Relaxed structures: Si0.40625Ge0.59375/Si0.875Ge0.125 on Si(110)

Each layer is strained to the substrate's lattice, and an alloy is one quasirandom cell.

A superlattice of the two layers (Ge46Si82), relaxed in r2SCAN:
128
Lattice="7.682 0 0 0 10.864 0 0 0 31.3499" pbc="T T T"
Si 0.007 0.041 1.002
Ge 3.836 0.035 0.974
Ge 1.922 4.023 0.995
Ge 5.76 4.044 0.994
Ge 0.006 5.466 1.037
Ge 3.834 5.482 1.004
Ge 1.895 9.471 1.008
Ge 5.788 9.515 1.008
Ge 3.846 1.303 3.033
Si 7.678 1.283 2.995
Ge 1.889 2.683 3.015
Ge 5.794 2.706 3.019
Si 0.024 6.805 3.009
Si 3.817 6.809 2.985
Si 1.918 8.157 3.012
Ge 5.763 8.161 3.027
Ge 3.861 5.446 4.939
Si 1.911 9.496 4.943
Si 0.003 10.84 4.949
Ge 1.906 4.052 5.007
Si 5.775 4.075 4.959
Ge 7.66 5.48 4.986
Si 5.772 9.502 5.007
Si 3.838 10.807 4.982
Ge 0.025 1.309 6.948
Ge 3.814 1.331 6.923
Ge 5.766 2.74 6.925
Ge 3.87 6.811 6.949
Ge 1.887 8.177 6.93
Si 5.794 8.179 6.943
Si 1.914 2.715 6.96
Si 7.655 6.807 6.957
Ge 1.911 4.041 8.933
Ge 5.796 9.483 8.934
Ge 3.843 0.004 8.95
Si 7.681 0.025 8.97
Ge 5.768 4.062 8.963
Ge 0.003 5.504 8.954
Ge 3.835 5.476 8.978
Ge 1.887 9.48 8.985
Si 7.674 1.285 10.943
Si 3.817 6.809 10.949
Ge 3.851 1.31 10.985
Ge 1.885 2.687 10.951
Ge 5.799 2.712 10.978
Si 0.023 6.801 10.957
Si 1.915 8.149 10.971
Ge 5.765 8.157 10.975
Si 5.773 4.074 12.921
Ge 3.86 5.447 12.898
Ge 7.661 5.48 12.937
Si 1.913 9.493 12.897
Si 0.005 10.842 12.894
Si 3.837 10.814 12.939
Ge 1.908 4.045 12.955
Si 5.771 9.502 12.956
Ge 0.025 1.317 14.886
Ge 3.816 1.315 14.9
Si 1.921 2.726 14.924
Ge 5.761 2.747 14.893
Ge 3.871 6.795 14.921
Si 7.655 6.799 14.924
Ge 1.893 8.185 14.898
Si 5.789 8.188 14.906
Si 1.916 4.081 16.837
Si 7.678 5.442 16.839
Si 5.766 9.501 16.847
Si 5.765 4.089 16.867
Si 3.845 5.421 16.874
Si 1.917 9.517 16.879
Si 3.847 10.842 16.876
Si 7.677 10.851 16.876
Si 1.921 2.699 18.735
Si 3.849 1.368 18.764
Si 7.675 1.369 18.774
Si 5.761 2.727 18.778
Si 3.847 6.788 18.785
Si 7.676 6.788 18.767
Si 1.92 8.124 18.763
Si 5.762 8.151 18.767
Si 3.861 0.042 20.699
Si 7.663 0.032 20.708
Ge 1.924 4.057 20.695
Si 5.757 4.069 20.712
Si 3.859 5.447 20.714
Si 7.662 5.425 20.675
Ge 1.925 9.514 20.706
Si 5.758 9.537 20.669
Si 3.849 1.359 22.648
Si 5.762 2.725 22.649
Ge 0.019 6.769 22.639
Ge 5.736 8.182 22.634
Si 7.674 1.356 22.654
Si 1.92 2.698 22.661
Si 3.824 6.772 22.651
Si 1.944 8.154 22.665
Si 0 0.002 24.583
Si 3.842 0.006 24.577
Si 1.923 4.064 24.574
Si 5.758 4.071 24.576
Si 3.841 5.427 24.579
Si 7.681 5.408 24.595
Si 1.924 9.508 24.58
Si 5.759 9.529 24.594
Si 3.845 1.364 26.489
Si 7.678 1.365 26.505
Si 1.924 2.695 26.474
Si 5.757 2.721 26.498
Si 3.847 6.789 26.5
Si 7.676 6.791 26.494
Si 1.922 8.132 26.485
Si 5.761 8.157 26.495
Si 3.862 0.037 28.419
Si 7.662 0.029 28.441
Ge 1.923 4.063 28.422
Si 5.758 4.069 28.429
Si 3.86 5.447 28.433
Si 7.661 5.423 28.399
Ge 1.925 9.518 28.432
Si 5.758 9.539 28.398
Si 3.848 1.376 30.349
Ge 0.019 6.777 30.347
Ge 5.741 8.172 30.345
Si 7.675 1.351 30.391
Si 1.915 2.687 30.371
Si 5.767 2.718 30.359
Si 3.823 6.787 30.358
Si 1.939 8.145 30.376
